Relaxed structures from a DFT study of the reaction Si2H5* → SiH2* + SiH3* (decomposition of an adsorbed fragment; the group's SiH3 moves to a surface Ge atom that is three or more bonds from its site, and its Si atom bonds to a surface Ge atom that is two bonds from its site) at the two atoms of one dimer (Ge-Si2H5 and Ge-H) on otherwise clean Si(001)-2×1, with its top layer of Ge

They can include metastable forms and reference structures, such as a clean host or a free molecule. Learned potentials proposed many of the starting structures, and made any amorphous part.

A slab (Ge16H38Si98), relaxed in r2SCAN+rVV10 with the first 64 atoms held:
152
Lattice="15.3748 0 0 0 15.3748 0 0 0 25" pbc="T T F"
H 1.922 0.789 6
H 5.766 0.789 6
H 9.609 0.789 6
H 13.453 0.789 6
H 1.922 3.055 6
H 5.766 3.055 6
H 9.609 3.055 6
H 13.453 3.055 6
H 1.922 4.633 6
H 5.766 4.633 6
H 9.609 4.633 6
H 13.453 4.633 6
H 1.922 6.899 6
H 5.766 6.899 6
H 9.609 6.899 6
H 13.453 6.899 6
H 1.922 8.476 6
H 5.766 8.476 6
H 9.609 8.476 6
H 13.453 8.476 6
H 1.922 10.742 6
H 5.766 10.742 6
H 9.609 10.742 6
H 13.453 10.742 6
H 1.922 12.32 6
H 5.766 12.32 6
H 9.609 12.32 6
H 13.453 12.32 6
H 1.922 14.586 6
H 5.766 14.586 6
H 9.609 14.586 6
H 13.453 14.586 6
Si 1.922 1.922 6.968
Si 5.766 1.922 6.968
Si 9.609 1.922 6.968
Si 13.453 1.922 6.968
Si 1.922 5.766 6.968
Si 5.766 5.766 6.968
Si 9.609 5.766 6.968
Si 13.453 5.766 6.968
Si 1.922 9.609 6.968
Si 5.766 9.609 6.968
Si 9.609 9.609 6.968
Si 13.453 9.609 6.968
Si 1.922 13.453 6.968
Si 5.766 13.453 6.968
Si 9.609 13.453 6.968
Si 13.453 13.453 6.968
Si 0 1.922 8.327
Si 3.844 1.922 8.327
Si 7.687 1.922 8.327
Si 11.531 1.922 8.327
Si 0 5.766 8.327
Si 3.844 5.766 8.327
Si 7.687 5.766 8.327
Si 11.531 5.766 8.327
Si 0 9.609 8.327
Si 3.844 9.609 8.327
Si 7.687 9.609 8.327
Si 11.531 9.609 8.327
Si 0 13.453 8.327
Si 3.844 13.453 8.327
Si 7.687 13.453 8.327
Si 11.531 13.453 8.327
Si 3.865 0.003 9.696
Si 7.638 0.001 9.694
Si 11.527 0.005 9.697
Si 15.322 0 9.685
Si 3.889 3.836 9.676
Si 7.67 3.839 9.672
Si 11.597 3.83 9.665
Si 15.367 3.842 9.683
Si 3.857 7.693 9.679
Si 7.644 7.692 9.676
Si 11.57 7.702 9.664
Si 15.332 7.691 9.683
Si 3.892 11.528 9.692
Si 7.67 11.531 9.69
Si 11.558 11.525 9.703
Si 15.347 11.53 9.691
Si 9.644 3.809 10.916
Si 9.614 7.727 10.919
Si 1.898 0 10.966
Si 9.571 0.018 11.003
Si 1.948 3.842 10.967
Si 1.905 7.688 10.967
Si 1.935 11.531 10.965
Si 9.604 11.518 11.004
Si 5.753 0.009 11.147
Si 5.781 3.821 11.102
Si 13.481 3.841 11.111
Si 5.744 7.698 11.102
Si 13.441 7.701 11.115
Si 5.792 11.528 11.134
Si 13.458 11.525 11.136
Si 13.421 15.371 11.119
Si 9.716 5.767 12.128
Si 1.914 1.921 12.305
Si 9.539 1.951 12.339
Si 1.948 5.765 12.304
Si 1.909 9.61 12.303
Si 9.593 9.587 12.345
Si 1.915 13.453 12.302
Si 9.597 13.457 12.325
Si 5.761 5.76 12.447
Si 13.455 1.922 12.51
Si 13.49 5.767 12.49
Si 5.756 9.598 12.536
Si 13.42 9.606 12.544
Si 5.764 13.45 12.533
Si 13.44 13.455 12.526
Si 5.783 1.935 12.561
Si 7.867 5.754 13.472
Si 11.462 5.769 13.686
Si 0.067 1.788 13.803
Si 11.435 1.973 13.756
Si 3.763 2.053 13.796
Si 3.803 5.635 13.797
Si 0.094 5.89 13.786
Si 0.059 9.472 13.798
Si 3.754 9.739 13.796
Si 11.404 9.683 13.826
Si 3.761 13.324 13.798
Si 11.447 13.324 13.82
Si 0.066 13.576 13.795
Si 7.756 13.577 13.825
Si 7.761 1.896 13.908
Si 7.73 9.501 13.872
Ge 2.903 0.003 14.608
Ge 0.938 3.838 14.608
Ge 2.918 7.679 14.603
Ge 0.923 11.522 14.607
Ge 10.535 15.346 14.648
Ge 8.663 11.547 14.674
Ge 10.829 3.906 15.028
Ge 8.327 4.001 15.032
Ge 8.392 7.474 15.048
Ge 10.881 7.665 14.994
Ge 8.168 0.014 15.437
Ge 3.324 3.845 15.41
Ge 0.533 7.676 15.407
Ge 3.307 11.531 15.413
Ge 11.045 11.512 15.419
Ge 0.519 15.367 15.411
H 11.433 7.586 16.427
H 6.077 5.775 16.518
Si 7.568 5.749 16.569
H 13.359 3.922 16.948
Si 11.886 3.866 17.151
H 11.545 2.602 17.854
H 11.465 5.02 17.983
H 7.989 5.752 18

A slab (Ge16H38Si98), relaxed in r2SCAN+rVV10 with the first 64 atoms held:
152
Lattice="15.3748 0 0 0 15.3748 0 0 0 25" pbc="T T F"
H 1.922 0.789 6
H 5.766 0.789 6
H 9.609 0.789 6
H 13.453 0.789 6
H 1.922 3.055 6
H 5.766 3.055 6
H 9.609 3.055 6
H 13.453 3.055 6
H 1.922 4.633 6
H 5.766 4.633 6
H 9.609 4.633 6
H 13.453 4.633 6
H 1.922 6.899 6
H 5.766 6.899 6
H 9.609 6.899 6
H 13.453 6.899 6
H 1.922 8.476 6
H 5.766 8.476 6
H 9.609 8.476 6
H 13.453 8.476 6
H 1.922 10.742 6
H 5.766 10.742 6
H 9.609 10.742 6
H 13.453 10.742 6
H 1.922 12.32 6
H 5.766 12.32 6
H 9.609 12.32 6
H 13.453 12.32 6
H 1.922 14.586 6
H 5.766 14.586 6
H 9.609 14.586 6
H 13.453 14.586 6
Si 1.922 1.922 6.968
Si 5.766 1.922 6.968
Si 9.609 1.922 6.968
Si 13.453 1.922 6.968
Si 1.922 5.766 6.968
Si 5.766 5.766 6.968
Si 9.609 5.766 6.968
Si 13.453 5.766 6.968
Si 1.922 9.609 6.968
Si 5.766 9.609 6.968
Si 9.609 9.609 6.968
Si 13.453 9.609 6.968
Si 1.922 13.453 6.968
Si 5.766 13.453 6.968
Si 9.609 13.453 6.968
Si 13.453 13.453 6.968
Si 0 1.922 8.327
Si 3.844 1.922 8.327
Si 7.687 1.922 8.327
Si 11.531 1.922 8.327
Si 0 5.766 8.327
Si 3.844 5.766 8.327
Si 7.687 5.766 8.327
Si 11.531 5.766 8.327
Si 0 9.609 8.327
Si 3.844 9.609 8.327
Si 7.687 9.609 8.327
Si 11.531 9.609 8.327
Si 0 13.453 8.327
Si 3.844 13.453 8.327
Si 7.687 13.453 8.327
Si 11.531 13.453 8.327
Si 3.865 0.003 9.696
Si 7.637 0.001 9.694
Si 11.527 0.005 9.696
Si 15.321 0 9.685
Si 3.889 3.836 9.676
Si 7.67 3.838 9.672
Si 11.597 3.83 9.665
Si 15.367 3.842 9.683
Si 3.856 7.693 9.679
Si 7.644 7.692 9.676
Si 11.569 7.702 9.664
Si 15.332 7.691 9.683
Si 3.892 11.528 9.691
Si 7.67 11.531 9.69
Si 11.558 11.525 9.703
Si 15.347 11.53 9.691
Si 9.645 3.809 10.916
Si 9.614 7.727 10.918
Si 1.897 0 10.965
Si 9.571 0.018 11.002
Si 1.948 3.842 10.966
Si 1.904 7.687 10.966
Si 1.936 11.531 10.965
Si 9.604 11.517 11.004
Si 5.752 0.01 11.147
Si 5.78 3.822 11.101
Si 13.481 3.841 11.111
Si 5.743 7.698 11.101
Si 13.44 7.701 11.115
Si 5.792 11.528 11.134
Si 13.458 11.525 11.136
Si 13.421 15.371 11.119
Si 9.716 5.767 12.128
Si 1.913 1.921 12.303
Si 9.54 1.951 12.339
Si 1.947 5.764 12.304
Si 1.909 9.609 12.302
Si 9.593 9.586 12.345
Si 1.915 13.453 12.302
Si 9.596 13.457 12.324
Si 5.761 5.761 12.446
Si 13.455 1.922 12.51
Si 13.49 5.768 12.49
Si 5.757 9.598 12.535
Si 13.419 9.606 12.544
Si 5.764 13.451 12.532
Si 13.44 13.455 12.526
Si 5.782 1.935 12.56
Si 7.867 5.755 13.471
Si 11.461 5.77 13.685
Si 0.067 1.789 13.802
Si 11.435 1.974 13.758
Si 3.763 2.053 13.794
Si 3.804 5.635 13.795
Si 0.093 5.891 13.786
Si 0.059 9.472 13.797
Si 3.755 9.739 13.795
Si 11.404 9.681 13.826
Si 3.761 13.325 13.798
Si 11.447 13.324 13.819
Si 0.066 13.577 13.795
Si 7.755 13.578 13.824
Si 7.76 1.898 13.906
Si 7.73 9.501 13.871
Ge 2.901 0.003 14.608
Ge 0.938 3.839 14.608
Ge 2.918 7.679 14.603
Ge 0.924 11.523 14.605
Ge 10.535 15.347 14.648
Ge 8.662 11.548 14.672
Ge 10.828 3.907 15.028
Ge 8.326 4.001 15.029
Ge 8.392 7.475 15.048
Ge 10.881 7.664 14.995
Ge 8.166 0.016 15.436
Ge 3.324 3.845 15.408
Ge 0.534 7.677 15.407
Ge 3.306 11.531 15.411
Ge 11.043 11.512 15.417
Ge 0.517 15.368 15.411
H 11.434 7.583 16.428
H 6.067 5.775 16.486
Si 7.557 5.748 16.562
H 13.322 4.022 17.009
Si 11.849 3.879 17.169
H 11.561 2.583 17.836
H 11.34 4.991 18.011
H 7.952 5.752 18

A slab (Ge16H38Si98), relaxed in r2SCAN+rVV10 with the first 64 atoms held:
152
Lattice="15.3748 0 0 0 15.3748 0 0 0 25" pbc="T T F"
H 1.922 0.789 6
H 5.766 0.789 6
H 9.609 0.789 6
H 13.453 0.789 6
H 1.922 3.055 6
H 5.766 3.055 6
H 9.609 3.055 6
H 13.453 3.055 6
H 1.922 4.633 6
H 5.766 4.633 6
H 9.609 4.633 6
H 13.453 4.633 6
H 1.922 6.899 6
H 5.766 6.899 6
H 9.609 6.899 6
H 13.453 6.899 6
H 1.922 8.476 6
H 5.766 8.476 6
H 9.609 8.476 6
H 13.453 8.476 6
H 1.922 10.742 6
H 5.766 10.742 6
H 9.609 10.742 6
H 13.453 10.742 6
H 1.922 12.32 6
H 5.766 12.32 6
H 9.609 12.32 6
H 13.453 12.32 6
H 1.922 14.586 6
H 5.766 14.586 6
H 9.609 14.586 6
H 13.453 14.586 6
Si 1.922 1.922 6.968
Si 5.766 1.922 6.968
Si 9.609 1.922 6.968
Si 13.453 1.922 6.968
Si 1.922 5.766 6.968
Si 5.766 5.766 6.968
Si 9.609 5.766 6.968
Si 13.453 5.766 6.968
Si 1.922 9.609 6.968
Si 5.766 9.609 6.968
Si 9.609 9.609 6.968
Si 13.453 9.609 6.968
Si 1.922 13.453 6.968
Si 5.766 13.453 6.968
Si 9.609 13.453 6.968
Si 13.453 13.453 6.968
Si 0 1.922 8.327
Si 3.844 1.922 8.327
Si 7.687 1.922 8.327
Si 11.531 1.922 8.327
Si 0 5.766 8.327
Si 3.844 5.766 8.327
Si 7.687 5.766 8.327
Si 11.531 5.766 8.327
Si 0 9.609 8.327
Si 3.844 9.609 8.327
Si 7.687 9.609 8.327
Si 11.531 9.609 8.327
Si 0 13.453 8.327
Si 3.844 13.453 8.327
Si 7.687 13.453 8.327
Si 11.531 13.453 8.327
Si 7.644 0 9.699
Si 3.885 3.846 9.687
Si 7.65 3.846 9.679
Si 15.347 3.845 9.686
Si 11.547 3.85 9.698
Si 3.861 7.682 9.676
Si 7.654 7.679 9.685
Si 11.577 7.672 9.661
Si 15.341 7.688 9.678
Si 3.891 11.539 9.676
Si 7.68 11.54 9.683
Si 11.596 11.546 9.674
Si 15.362 11.532 9.69
Si 3.868 15.37 9.693
Si 11.526 15.368 9.699
Si 15.326 15.37 9.681
Si 9.637 7.672 10.931
Si 9.652 11.579 10.941
Si 1.931 3.844 10.964
Si 9.582 3.866 10.986
Si 1.91 7.694 10.964
Si 1.949 11.532 10.965
Si 9.58 15.336 11.021
Si 1.9 15.371 10.963
Si 5.779 3.846 11.131
Si 13.45 3.848 11.119
Si 5.744 7.683 11.101
Si 13.449 7.703 11.104
Si 13.478 11.53 11.126
Si 5.78 11.553 11.101
Si 13.426 15.348 11.11
Si 5.752 15.356 11.145
Si 9.733 9.623 12.155
Si 1.913 1.92 12.297
Si 9.527 1.934 12.294
Si 1.909 5.768 12.295
Si 9.533 5.788 12.336
Si 1.946 9.612 12.308
Si 1.912 13.454 12.304
Si 5.77 9.618 12.448
Si 9.544 13.422 12.407
Si 5.751 1.916 12.52
Si 13.48 1.905 12.482
Si 5.744 5.782 12.525
Si 13.465 5.781 12.499
Si 13.454 9.607 12.52
Si 13.425 13.444 12.538
Si 5.787 13.433 12.564
Si 7.871 9.63 13.472
Si 11.468 1.832 13.725
Si 0.072 1.78 13.799
Si 7.734 1.8 13.806
Si 3.755 2.047 13.791
Si 3.749 5.642 13.788
Si 0.071 5.908 13.798
Si 11.451 5.861 13.754
Si 0.083 9.482 13.782
Si 3.81 9.747 13.794
Si 11.438 9.718 13.75
Si 3.765 13.318 13.793
Si 0.061 13.575 13.795
Si 7.709 5.861 13.863
Si 11.442 13.242 13.852
Si 7.739 13.422 13.944
Ge 0.917 3.845 14.596
Ge 10.633 3.833 14.615
Ge 2.923 7.706 14.601
Ge 0.937 11.528 14.605
Ge 10.463 15.241 14.648
Ge 2.905 15.366 14.606
Ge 8.176 3.818 15.033
Ge 10.805 7.793 15.01
Ge 8.416 11.346 15.044
Ge 8.311 7.89 15.055
Ge 3.298 3.845 15.399
Ge 0.538 7.704 15.408
Ge 10.966 11.435 15.407
Ge 3.322 11.531 15.408
Ge 0.522 15.363 15.412
Ge 8.102 15.359 15.411
H 11.392 7.734 16.429
H 5.988 9.6 16.394
Si 7.475 9.65 16.535
Si 7.777 3.817 17.376
H 6.362 3.444 17.62
H 8.029 5.186 17.893
H 7.799 9.589 17.99
H 8.679 2.856 18.054
